Relaxed structures from a DFT study of Ag at the Σ3 (110) twist grain boundary in bcc Mo

They can include metastable forms and reference structures, such as a clean host or a free molecule. Learned potentials proposed many of the starting structures, and made any amorphous part.

A periodic cell (AgMo155), relaxed in r2SCAN with the first 24 atoms held:
156
Lattice="7.7178 5.4573 0 -7.7178 5.4573 0 -1.2939 -1.0299 29.1011" pbc="T T T"
Mo -3.859 4.106 0.008
Mo 3.859 4.106 0.008
Mo -3.859 6.834 0.008
Mo 3.859 6.834 0.008
Mo -1.278 2.285 0.075
Mo 1.276 3.164 0.08
Mo -1.278 5.014 0.075
Mo 6.44 5.014 0.075
Mo -6.442 5.892 0.08
Mo 1.276 5.893 0.08
Mo -1.278 7.742 0.075
Mo 1.276 8.621 0.08
Mo -3.873 1.317 26.81
Mo 1.288 2.204 26.816
Mo -3.873 4.046 26.81
Mo 3.845 4.046 26.81
Mo -6.43 4.932 26.816
Mo 1.288 4.933 26.816
Mo -3.873 6.774 26.81
Mo 1.288 7.661 26.816
Mo -1.293 0.379 26.88
Mo -1.293 3.108 26.88
Mo -1.293 5.836 26.88
Mo -1.293 8.565 26.88
Mo -0.001 1.367 2.285
Mo 2.574 2.281 2.272
Mo -2.575 3.186 2.271
Mo -0.001 4.095 2.286
Mo -5.144 5.01 2.272
Mo 2.574 5.01 2.272
Mo -2.575 5.914 2.272
Mo 5.143 5.914 2.273
Mo -0.001 6.824 2.285
Mo 2.573 7.739 2.272
Mo -2.574 8.643 2.272
Mo -0.001 9.553 2.286
Mo -1.29 2.287 4.502
Mo 1.285 3.19 4.499
Mo -3.862 4.102 4.494
Mo 3.856 4.101 4.495
Mo -1.291 5.014 4.5
Mo 6.427 5.015 4.5
Mo -6.433 5.919 4.5
Mo 1.286 5.919 4.5
Mo -3.862 6.832 4.494
Mo 3.856 6.831 4.494
Mo -1.291 7.743 4.501
Mo 1.285 8.647 4.5
Mo -0.006 1.38 6.728
Mo 2.571 2.287 6.731
Mo -2.58 3.199 6.729
Mo -0.004 4.108 6.73
Mo -5.147 5.017 6.73
Mo 2.571 5.017 6.729
Mo -2.58 5.926 6.728
Mo 5.137 5.927 6.728
Mo -0.005 6.837 6.729
Mo 2.571 7.745 6.73
Mo -2.58 8.656 6.728
Mo -0.005 9.566 6.729
Mo -1.296 2.297 8.956
Mo 1.279 3.201 8.955
Mo -3.867 4.115 8.967
Mo 3.851 4.112 8.961
Mo -1.296 5.025 8.958
Mo 6.425 5.028 8.957
Mo -6.436 5.929 8.959
Mo 1.28 5.929 8.956
Mo -3.866 6.84 8.963
Mo 3.853 6.844 8.962
Mo -1.295 7.753 8.958
Mo 1.281 8.658 8.955
Mo -0.009 1.399 11.173
Mo 2.57 2.297 11.189
Mo -2.586 3.21 11.193
Mo -0.011 4.12 11.174
Mo -5.163 5.027 11.19
Mo 2.565 5.028 11.18
Mo -2.586 5.932 11.192
Mo 5.139 5.933 11.181
Mo -0.009 6.848 11.169
Mo 2.566 7.758 11.185
Mo -2.58 8.663 11.177
Mo -0.004 9.577 11.171
Mo -1.287 2.328 13.39
Mo 1.271 3.199 13.38
Mo 3.857 4.103 13.436
Mo 6.443 5.048 13.363
Mo -1.278 5.057 13.38
Mo -6.454 5.924 13.388
Mo 1.271 5.929 13.388
Mo 3.857 6.82 13.439
Mo -3.858 6.855 13.421
Mo -1.285 7.788 13.38
Mo 1.268 8.643 13.378
Mo -3.875 4.093 13.479
Mo -0.057 1.346 15.644
Mo 2.571 3.123 15.748
Mo 0.01 4.028 15.691
Mo -2.531 4.882 15.741
Mo 5.136 4.918 15.734
Ag -5.12 5.785 15.741
Mo 2.573 5.803 15.744
Mo -0.01 6.762 15.678
Mo -2.613 7.627 15.74
Mo 0.012 9.493 15.693
Mo -2.6 2.189 15.753
Mo -5.154 3.013 15.756
Mo -1.291 0.366 17.948
Mo 1.29 2.169 17.913
Mo -3.879 4.036 17.928
Mo 3.852 4.01 17.949
Mo 1.274 4.929 17.947
Mo -1.287 5.823 17.948
Mo 1.278 7.644 17.949
Mo -1.291 8.554 17.934
Mo -1.288 3.093 17.952
Mo -6.468 4.904 17.981
Mo 3.858 6.728 17.958
Mo -3.835 6.763 18.007
Mo -0.011 1.289 20.167
Mo -2.582 2.207 20.158
Mo -5.148 3.098 20.165
Mo 2.56 3.107 20.169
Mo -0.001 4.002 20.152
Mo -2.572 4.919 20.173
Mo 5.144 4.924 20.165
Mo -5.155 5.831 20.172
Mo 2.565 5.828 20.168
Mo -0.01 6.744 20.16
Mo -2.572 7.657 20.174
Mo -0.013 9.466 20.172
Mo -1.292 0.381 22.399
Mo -3.863 1.291 22.396
Mo 1.276 2.196 22.397
Mo -1.291 3.107 22.405
Mo -3.865 4.021 22.396
Mo 3.854 4.021 22.395
Mo -6.439 4.925 22.394
Mo 1.275 4.926 22.396
Mo -1.294 5.836 22.397
Mo -3.866 6.75 22.393
Mo 1.276 7.653 22.396
Mo -1.292 8.567 22.408
Mo -0.008 1.296 24.619
Mo -2.577 2.2 24.617
Mo -5.153 3.117 24.607
Mo 2.564 3.115 24.607
Mo -7.727 4.026 24.617
Mo -0.01 4.027 24.617
Mo -2.577 4.931 24.618
Mo 5.139 4.931 24.622
Mo -5.153 5.844 24.607
Mo 2.565 5.845 24.606
Mo -0.006 6.754 24.621
Mo -2.576 7.658 24.618

A periodic cell (AgMo155), relaxed in r2SCAN with the first 24 atoms held:
156
Lattice="7.7178 5.4573 0 -7.7178 5.4573 0 -1.2939 -1.0299 29.1011" pbc="T T T"
Mo -3.859 4.106 0.008
Mo 3.859 4.106 0.008
Mo -3.859 6.834 0.008
Mo 3.859 6.834 0.008
Mo -1.278 2.285 0.075
Mo 1.276 3.164 0.08
Mo -1.278 5.014 0.075
Mo 6.44 5.014 0.075
Mo -6.442 5.892 0.08
Mo 1.276 5.893 0.08
Mo -1.278 7.742 0.075
Mo 1.276 8.621 0.08
Mo -3.873 1.317 26.81
Mo 1.288 2.204 26.816
Mo -3.873 4.046 26.81
Mo 3.845 4.046 26.81
Mo -6.43 4.932 26.816
Mo 1.288 4.933 26.816
Mo -3.873 6.774 26.81
Mo 1.288 7.661 26.816
Mo -1.293 0.379 26.88
Mo -1.293 3.108 26.88
Mo -1.293 5.836 26.88
Mo -1.293 8.565 26.88
Mo -0.001 1.367 2.287
Mo 2.574 2.281 2.272
Mo -2.575 3.186 2.273
Mo 0 4.096 2.284
Mo -5.144 5.01 2.273
Mo 2.574 5.01 2.273
Mo -2.574 5.914 2.271
Mo 5.144 5.915 2.271
Mo -0.001 6.824 2.286
Mo 2.574 7.739 2.273
Mo -2.575 8.644 2.274
Mo -0.001 9.551 2.284
Mo -1.288 2.286 4.501
Mo 1.287 3.19 4.5
Mo -3.859 4.103 4.495
Mo 3.859 4.104 4.492
Mo -1.289 5.014 4.502
Mo 6.429 5.014 4.502
Mo -6.433 5.915 4.497
Mo 1.286 5.918 4.5
Mo -3.861 6.831 4.495
Mo 3.857 6.83 4.496
Mo -1.289 7.742 4.501
Mo 1.286 8.647 4.501
Mo -0.002 1.379 6.729
Mo 2.573 2.286 6.723
Mo -2.579 3.197 6.728
Mo -0.004 4.107 6.731
Mo -5.145 5.015 6.734
Mo 2.572 5.017 6.735
Mo -2.575 5.926 6.729
Mo 5.138 5.926 6.729
Mo -0.002 6.837 6.73
Mo 2.574 7.746 6.727
Mo -2.578 8.656 6.727
Mo -0.001 9.565 6.73
Mo -1.294 2.289 8.956
Mo 1.288 3.197 8.951
Mo -3.865 4.108 8.957
Mo 3.853 4.11 8.964
Mo -1.294 5.022 8.952
Mo 6.427 5.025 8.956
Mo -6.431 5.93 8.959
Mo 1.288 5.934 8.951
Mo -3.869 6.847 8.953
Mo 3.861 6.85 8.972
Mo -1.288 7.755 8.96
Mo 1.279 8.647 8.967
Mo 0.025 4.09 11.125
Mo -0.006 1.385 11.179
Mo 2.57 2.299 11.197
Mo -2.565 3.227 11.218
Mo -5.151 5.029 11.184
Mo 2.574 5.029 11.184
Mo -2.608 5.948 11.15
Mo 5.136 5.925 11.183
Mo -0.022 6.817 11.2
Mo 2.572 7.759 11.178
Mo -2.578 8.666 11.183
Mo 0 9.582 11.169
Mo -1.282 2.278 13.381
Mo 1.249 3.22 13.387
Ag -1.262 5.075 13.39
Mo 6.436 5.055 13.388
Mo -6.439 5.927 13.394
Mo 1.329 5.962 13.388
Mo -3.845 6.818 13.438
Mo 3.872 6.824 13.441
Mo -1.289 7.844 13.377
Mo 1.259 8.656 13.375
Mo -3.912 4.055 13.485
Mo 3.851 4.092 13.452
Mo -0.003 1.295 15.693
Mo -2.589 2.195 15.747
Mo -5.15 3.076 15.74
Mo 0 4.001 15.709
Mo -2.595 4.927 15.743
Mo 5.129 4.922 15.742
Mo 2.577 5.802 15.748
Mo -0.018 6.763 15.652
Mo -0.004 9.494 15.691
Mo 2.569 3.072 15.753
Mo -5.137 5.814 15.768
Mo -2.594 7.666 15.751
Mo -1.29 3.1 17.94
Mo -6.44 4.923 17.947
Mo 1.27 4.924 17.937
Mo -1.306 5.829 17.94
Mo 1.27 7.646 17.936
Mo -1.294 8.556 17.944
Mo -1.296 0.37 17.951
Mo 1.275 2.194 17.953
Mo -3.87 3.999 17.956
Mo 3.848 4.008 17.959
Mo -3.863 6.736 17.956
Mo 3.847 6.735 17.953
Mo -0.011 1.286 20.163
Mo -2.58 2.199 20.169
Mo -5.158 3.101 20.168
Mo 2.561 3.103 20.166
Mo -0.011 4.017 20.161
Mo -2.579 4.926 20.165
Mo 5.138 4.927 20.168
Mo -5.155 5.827 20.168
Mo 2.56 5.832 20.166
Mo -0.012 6.741 20.156
Mo -2.579 7.655 20.169
Mo -0.01 9.47 20.161
Mo -1.295 0.38 22.403
Mo -3.866 1.293 22.395
Mo 1.274 2.197 22.396
Mo -1.294 3.109 22.401
Mo -3.868 4.021 22.397
Mo 3.851 4.022 22.396
Mo -6.443 4.926 22.395
Mo 1.274 4.926 22.395
Mo -1.295 5.837 22.402
Mo -3.866 6.75 22.395
Mo 1.274 7.654 22.394
Mo -1.293 8.566 22.401
Mo -0.01 1.298 24.618
Mo -2.578 2.201 24.619
Mo -5.153 3.116 24.605
Mo 2.563 3.116 24.606
Mo -7.728 4.027 24.618
Mo -0.009 4.027 24.619
Mo -2.577 4.93 24.618
Mo 5.14 4.93 24.617
Mo -5.155 5.845 24.608
Mo 2.563 5.845 24.608
Mo -0.01 6.755 24.619
Mo -2.579 7.659 24.619

A periodic cell (AgMo155), relaxed in r2SCAN with the first 24 atoms held:
156
Lattice="7.7178 5.4573 0 -7.7178 5.4573 0 -1.2939 -1.0299 29.1011" pbc="T T T"
Mo -3.859 4.106 0.008
Mo 3.859 4.106 0.008
Mo -3.859 6.834 0.008
Mo 3.859 6.834 0.008
Mo -1.278 2.285 0.075
Mo 1.276 3.164 0.08
Mo -1.278 5.014 0.075
Mo 6.44 5.014 0.075
Mo -6.442 5.892 0.08
Mo 1.276 5.893 0.08
Mo -1.278 7.742 0.075
Mo 1.276 8.621 0.08
Mo -3.873 1.317 26.81
Mo 1.288 2.204 26.816
Mo -3.873 4.046 26.81
Mo 3.845 4.046 26.81
Mo -6.43 4.932 26.816
Mo 1.288 4.933 26.816
Mo -3.873 6.774 26.81
Mo 1.288 7.661 26.816
Mo -1.293 0.379 26.88
Mo -1.293 3.108 26.88
Mo -1.293 5.836 26.88
Mo -1.293 8.565 26.88
Mo 0.001 1.355 2.286
Mo 2.576 2.268 2.272
Mo -2.572 3.173 2.272
Mo 0.001 4.082 2.285
Mo -5.142 4.997 2.273
Mo 2.576 4.997 2.273
Mo -2.572 5.901 2.272
Mo 5.145 5.901 2.271
Mo 0.002 6.811 2.286
Mo 2.576 7.726 2.272
Mo -2.572 8.63 2.272
Mo 0.001 9.54 2.285
Mo -1.285 2.26 4.5
Mo 1.29 3.165 4.501
Mo -3.856 4.077 4.494
Mo 3.862 4.077 4.494
Mo -1.285 4.99 4.5
Mo 6.432 4.989 4.5
Mo -6.427 5.893 4.499
Mo 1.29 5.893 4.499
Mo -3.856 6.807 4.494
Mo 3.862 6.807 4.495
Mo -1.285 7.718 4.5
Mo 1.29 8.622 4.5
Mo 0.004 1.341 6.729
Mo 2.579 2.25 6.729
Mo -2.572 3.161 6.729
Mo 0.005 4.069 6.727
Mo -5.139 4.98 6.73
Mo 2.579 4.979 6.729
Mo -2.571 5.889 6.728
Mo 5.146 5.889 6.727
Mo 0.004 6.798 6.729
Mo 2.579 7.707 6.729
Mo -2.572 8.619 6.729
Mo 0.004 9.527 6.728
Mo -1.283 2.247 8.955
Mo 1.293 3.151 8.955
Mo -3.854 4.065 8.962
Mo 3.863 4.061 8.962
Mo -1.284 4.976 8.96
Mo 6.435 4.976 8.956
Mo -6.424 5.88 8.956
Mo 1.29 5.876 8.956
Mo -3.854 6.79 8.967
Mo 3.863 6.792 8.96
Mo -1.284 7.703 8.956
Mo 1.292 8.609 8.957
Mo 0.008 1.327 11.17
Mo 2.583 2.236 11.192
Mo -2.575 3.147 11.189
Mo 0.005 4.049 11.171
Mo -5.135 4.97 11.19
Mo 2.576 4.97 11.183
Mo -2.559 5.874 11.191
Mo 5.149 5.873 11.179
Mo -0.001 6.784 11.174
Mo 2.576 7.696 11.176
Mo -2.569 8.602 11.186
Mo 0.005 9.513 11.168
Mo -1.269 2.248 13.37
Mo 1.287 3.124 13.391
Mo -3.866 4.028 13.419
Mo 3.861 4.062 13.443
Mo -1.268 4.975 13.388
Mo 6.446 4.978 13.382
Mo -6.443 5.853 13.376
Mo 1.273 5.858 13.366
Mo 3.86 6.781 13.441
Mo -1.271 7.713 13.378
Mo 1.284 8.579 13.381
Mo -3.847 6.789 13.474
Mo 0.054 4.024 15.643
Mo -0.014 1.333 15.684
Mo -2.572 2.21 15.741
Mo -5.104 3.165 15.748
Mo 5.142 4.983 15.74
Mo -5.191 5.905 15.741
Mo 2.58 5.873 15.742
Mo -0.011 6.783 15.692
Mo 0.006 9.513 15.675
Mo 2.597 3.143 15.76
Ag -2.599 5.008 15.752
Mo -2.573 7.776 15.758
Mo -1.278 0.409 17.946
Mo 1.284 2.245 17.95
Mo -1.294 3.17 17.913
Mo -6.435 4.974 17.945
Mo 1.288 4.973 17.948
Mo -3.839 6.757 17.929
Mo 3.866 6.783 17.949
Mo 1.287 7.7 17.933
Mo -1.282 8.61 17.949
Mo -3.885 4.03 18.008
Mo 3.857 4.066 17.959
Mo -1.251 5.892 17.984
Mo -0.006 1.335 20.151
Mo -2.564 2.23 20.17
Mo -5.15 3.137 20.173
Mo 2.578 3.129 20.157
Mo 0.003 4.047 20.166
Mo -2.565 4.964 20.173
Mo 5.149 4.967 20.168
Mo -5.151 5.876 20.173
Mo 2.569 5.87 20.166
Mo 0.006 6.787 20.172
Mo -2.574 7.696 20.165
Mo 0.003 9.507 20.16
Mo -1.286 0.404 22.402
Mo -3.859 1.319 22.396
Mo 1.281 2.223 22.399
Mo -1.287 3.134 22.404
Mo -3.858 4.048 22.394
Mo 3.857 4.049 22.396
Mo 1.282 4.948 22.391
Mo -6.434 4.953 22.389
Mo -1.289 5.862 22.401
Mo -3.859 6.776 22.397
Mo 1.281 7.678 22.401
Mo -1.287 8.593 22.404
Mo -0.005 1.31 24.616
Mo -2.574 2.215 24.618
Mo -5.151 3.131 24.607
Mo 2.568 3.13 24.606
Mo -7.725 4.042 24.622
Mo -0.006 4.042 24.619
Mo -2.574 4.944 24.617
Mo 5.144 4.944 24.617
Mo -5.15 5.858 24.608
Mo 2.57 5.856 24.612
Mo -0.005 6.768 24.617
Mo -2.575 7.672 24.618

A periodic cell (AgMo155), relaxed in r2SCAN with the first 24 atoms held:
156
Lattice="7.7178 5.4573 0 -7.7178 5.4573 0 -1.2939 -1.0299 29.1011" pbc="T T T"
Mo -3.859 4.106 0.008
Mo 3.859 4.106 0.008
Mo -3.859 6.834 0.008
Mo 3.859 6.834 0.008
Mo -1.278 2.285 0.075
Mo 1.276 3.164 0.08
Mo -1.278 5.014 0.075
Mo 6.44 5.014 0.075
Mo -6.442 5.892 0.08
Mo 1.276 5.893 0.08
Mo -1.278 7.742 0.075
Mo 1.276 8.621 0.08
Mo -3.873 1.317 26.81
Mo 1.288 2.204 26.816
Mo -3.873 4.046 26.81
Mo 3.845 4.046 26.81
Mo -6.43 4.932 26.816
Mo 1.288 4.933 26.816
Mo -3.873 6.774 26.81
Mo 1.288 7.661 26.816
Mo -1.293 0.379 26.88
Mo -1.293 3.108 26.88
Mo -1.293 5.836 26.88
Mo -1.293 8.565 26.88
Mo 0.002 1.355 2.285
Mo 2.576 2.269 2.273
Mo -2.572 3.173 2.272
Mo 0.001 4.083 2.287
Mo -5.142 4.998 2.272
Mo 2.576 4.997 2.271
Mo -2.572 5.902 2.273
Mo 5.146 5.902 2.272
Mo 0.002 6.814 2.284
Mo 2.576 7.726 2.274
Mo -2.572 8.631 2.272
Mo 0.002 9.541 2.286
Mo -1.286 2.261 4.501
Mo 1.29 3.166 4.5
Mo -3.854 4.079 4.495
Mo 3.863 4.079 4.496
Mo -1.284 4.994 4.498
Mo 6.433 4.991 4.501
Mo -6.426 5.895 4.501
Mo 1.29 5.894 4.501
Mo -3.857 6.807 4.494
Mo 3.86 6.806 4.492
Mo -1.285 7.719 4.501
Mo 1.291 8.624 4.501
Mo 0.005 1.343 6.731
Mo 2.581 2.253 6.729
Mo -2.571 3.164 6.722
Mo 0.005 4.071 6.729
Mo -5.141 4.982 6.731
Mo 2.581 4.982 6.73
Mo -2.571 5.893 6.732
Mo 5.147 5.89 6.734
Mo 0.002 6.8 6.729
Mo 2.58 7.709 6.728
Mo -2.573 8.62 6.725
Mo 0.004 9.528 6.729
Mo -1.287 2.252 8.951
Mo 1.295 3.16 8.954
Mo -3.847 4.06 8.953
Mo 3.858 4.055 8.973
Mo -1.286 4.977 8.959
Mo 6.43 4.972 8.952
Mo -6.423 5.883 8.95
Mo 1.293 5.882 8.956
Mo -3.851 6.799 8.957
Mo 3.865 6.797 8.964
Mo -1.277 7.717 8.967
Mo 1.289 8.608 8.958
Mo -0.023 1.36 11.123
Mo -5.107 4.954 11.147
Mo 2.566 2.218 11.219
Mo -2.568 3.147 11.197
Mo 0.009 4.065 11.178
Mo 2.584 4.979 11.184
Mo -2.565 5.874 11.184
Mo 5.145 5.873 11.186
Mo 0.001 6.782 11.168
Mo 2.58 7.695 11.184
Mo -2.571 8.602 11.18
Mo 0.023 9.547 11.2
Mo -1.243 2.231 13.379
Mo 1.288 3.174 13.386
Mo -3.866 4.063 13.44
Mo 3.847 4.056 13.448
Mo 6.39 4.95 13.387
Mo -1.274 4.98 13.389
Ag -6.453 5.835 13.378
Mo 1.284 5.856 13.39
Mo -1.256 7.709 13.37
Mo 1.288 8.525 13.376
Mo -3.802 6.82 13.487
Mo 3.867 6.789 13.455
Mo -0.013 1.354 15.71
Mo -2.579 2.251 15.748
Mo -0.004 4.06 15.689
Mo 5.129 4.98 15.75
Mo -5.134 5.866 15.745
Mo 2.58 5.864 15.75
Mo -0.002 6.779 15.687
Mo -2.576 7.707 15.737
Mo 0.005 9.511 15.658
Mo -5.134 3.127 15.752
Mo 2.583 3.137 15.76
Mo -2.589 4.973 15.763
Mo -1.28 0.413 17.94
Mo 1.279 2.238 17.941
Mo -6.422 4.966 17.937
Mo -1.287 5.87 17.946
Mo 1.284 7.696 17.944
Mo -1.279 8.603 17.938
Mo -1.286 3.143 17.953
Mo -3.863 4.054 17.954
Mo 3.864 4.056 17.956
Mo 1.285 4.968 17.951
Mo -3.856 6.791 17.956
Mo 3.862 6.784 17.959
Mo -0.002 1.318 20.161
Mo -2.571 2.232 20.166
Mo -5.148 3.138 20.168
Mo 2.571 3.136 20.169
Mo -0.002 4.05 20.163
Mo -2.572 4.965 20.168
Mo 5.149 4.961 20.166
Mo -5.148 5.866 20.164
Mo 2.571 5.866 20.167
Mo -0.002 6.78 20.161
Mo -2.569 7.691 20.168
Mo -0.001 9.509 20.157
Mo -1.288 0.403 22.402
Mo -3.86 1.317 22.396
Mo 1.28 2.22 22.395
Mo -1.288 3.133 22.402
Mo -3.861 4.047 22.396
Mo 3.857 4.046 22.395
Mo -6.437 4.949 22.395
Mo 1.281 4.95 22.396
Mo -1.288 5.861 22.402
Mo -3.859 6.775 22.398
Mo 1.279 7.678 22.395
Mo -1.288 8.59 22.402
Mo -0.006 1.311 24.619
Mo -2.576 2.214 24.617
Mo -5.151 3.128 24.608
Mo 2.566 3.13 24.608
Mo -7.724 4.039 24.619
Mo -0.007 4.039 24.617
Mo -2.575 4.942 24.619
Mo 5.143 4.943 24.618
Mo -5.152 5.857 24.607
Mo 2.567 5.858 24.607
Mo -0.006 6.767 24.618
Mo -2.576 7.671 24.617

A periodic cell (AgMo155), relaxed in r2SCAN with the first 24 atoms held:
156
Lattice="7.7178 5.4573 0 -7.7178 5.4573 0 -1.2939 -1.0299 29.1011" pbc="T T T"
Mo -3.859 4.106 0.008
Mo 3.859 4.106 0.008
Mo -3.859 6.834 0.008
Mo 3.859 6.834 0.008
Mo -1.278 2.285 0.075
Mo 1.276 3.164 0.08
Mo -1.278 5.014 0.075
Mo 6.44 5.014 0.075
Mo -6.442 5.892 0.08
Mo 1.276 5.893 0.08
Mo -1.278 7.742 0.075
Mo 1.276 8.621 0.08
Mo -3.873 1.317 26.81
Mo 1.288 2.204 26.816
Mo -3.873 4.046 26.81
Mo 3.845 4.046 26.81
Mo -6.43 4.932 26.816
Mo 1.288 4.933 26.816
Mo -3.873 6.774 26.81
Mo 1.288 7.661 26.816
Mo -1.293 0.379 26.88
Mo -1.293 3.108 26.88
Mo -1.293 5.836 26.88
Mo -1.293 8.565 26.88
Mo 0 1.365 2.286
Mo 2.574 2.28 2.272
Mo -2.573 3.184 2.272
Mo -0.001 4.094 2.285
Mo -5.143 5.008 2.272
Mo 2.575 5.009 2.272
Mo -2.574 5.912 2.272
Mo 5.143 5.912 2.273
Mo 0 6.823 2.285
Mo 2.575 7.738 2.272
Mo -2.574 8.642 2.272
Mo 0 9.551 2.285
Mo -1.288 2.283 4.499
Mo 1.288 3.187 4.5
Mo -3.859 4.099 4.495
Mo 3.859 4.099 4.496
Mo -1.287 5.012 4.501
Mo 6.429 5.011 4.501
Mo -6.43 5.915 4.499
Mo 1.287 5.914 4.498
Mo -3.859 6.828 4.494
Mo 3.859 6.827 4.494
Mo -1.287 7.741 4.5
Mo 1.287 8.644 4.499
Mo -0.001 1.374 6.729
Mo 2.574 2.282 6.731
Mo -2.577 3.194 6.728
Mo -0.002 4.102 6.728
Mo -5.143 5.012 6.73
Mo 2.575 5.013 6.73
Mo -2.576 5.925 6.727
Mo 5.143 5.924 6.728
Mo -0.001 6.832 6.73
Mo 2.573 7.738 6.729
Mo -2.577 8.651 6.728
Mo -0.001 9.561 6.729
Mo -1.287 2.288 8.962
Mo 1.287 3.197 8.953
Mo -3.86 4.106 8.956
Mo 3.858 4.108 8.961
Mo -1.291 5.019 8.956
Mo 6.428 5.018 8.957
Mo -6.433 5.926 8.96
Mo 1.285 5.923 8.956
Mo -3.86 6.837 8.962
Mo 3.857 6.834 8.962
Mo -1.288 7.75 8.958
Mo 1.287 8.654 8.954
Mo 0 1.387 11.166
Mo 2.572 2.296 11.183
Mo -2.583 3.198 11.175
Mo -0.002 4.112 11.173
Mo -5.141 5.02 11.176
Mo 2.57 5.018 11.191
Mo -2.576 5.929 11.178
Mo 5.142 5.926 11.191
Mo -0.001 6.845 11.168
Mo 2.57 7.749 11.184
Mo -2.573 8.665 11.193
Mo -0.003 9.575 11.178
Mo -1.301 2.342 13.378
Mo 1.268 3.191 13.395
Mo -3.863 4.093 13.432
Mo 3.855 4.091 13.443
Mo -1.285 5.054 13.365
Mo 6.447 5.069 13.404
Mo -6.419 5.92 13.367
Mo 1.274 5.926 13.381
Mo -3.864 6.823 13.439
Mo 3.853 6.821 13.448
Mo -1.283 7.776 13.377
Mo 1.275 8.659 13.386
Ag -0.015 1.297 15.656
Mo -2.633 2.221 15.729
Mo 2.544 3.062 15.748
Mo -0.021 4.098 15.682
Mo -2.586 4.921 15.74
Mo 5.141 4.916 15.741
Mo -5.109 5.753 15.729
Mo -0.011 6.753 15.682
Mo -2.597 7.642 15.741
Mo -0.003 9.408 15.693
Mo -5.154 3.059 15.758
Mo 2.569 5.798 15.75
Mo -1.283 3.072 17.92
Mo 3.848 4.001 17.946
Mo -6.457 4.938 17.923
Mo 1.268 4.923 17.947
Mo -1.302 5.832 17.947
Mo -1.293 8.547 17.946
Mo -1.323 0.356 17.979
Mo 1.297 2.196 17.976
Mo -3.868 4.002 17.958
Mo -3.867 6.73 17.958
Mo 3.845 6.729 17.96
Mo 1.278 7.638 17.952
Mo -0.011 1.283 20.168
Mo -2.581 2.203 20.169
Mo -5.16 3.107 20.16
Mo 2.565 3.104 20.174
Mo -0.012 4.015 20.159
Mo -2.574 4.916 20.16
Mo 5.134 4.919 20.176
Mo -5.154 5.822 20.168
Mo 2.564 5.828 20.166
Mo -0.012 6.741 20.166
Mo -2.583 7.652 20.166
Mo -0.009 9.466 20.161
Mo -1.293 0.38 22.399
Mo -3.866 1.292 22.392
Mo 1.274 2.194 22.393
Mo -1.294 3.108 22.402
Mo -3.866 4.021 22.399
Mo 3.851 4.021 22.401
Mo -6.443 4.924 22.397
Mo 1.275 4.924 22.396
Mo -1.295 5.838 22.4
Mo -3.867 6.749 22.392
Mo 1.276 7.652 22.395
Mo -1.295 8.565 22.403
Mo -0.009 1.298 24.618
Mo -2.577 2.2 24.618
Mo -5.153 3.115 24.605
Mo 2.565 3.115 24.606
Mo -7.727 4.028 24.618
Mo -0.009 4.026 24.618
Mo -2.578 4.93 24.617
Mo 5.139 4.929 24.618
Mo -5.154 5.846 24.607
Mo 2.562 5.847 24.61
Mo -0.009 6.755 24.617
Mo -2.576 7.656 24.621
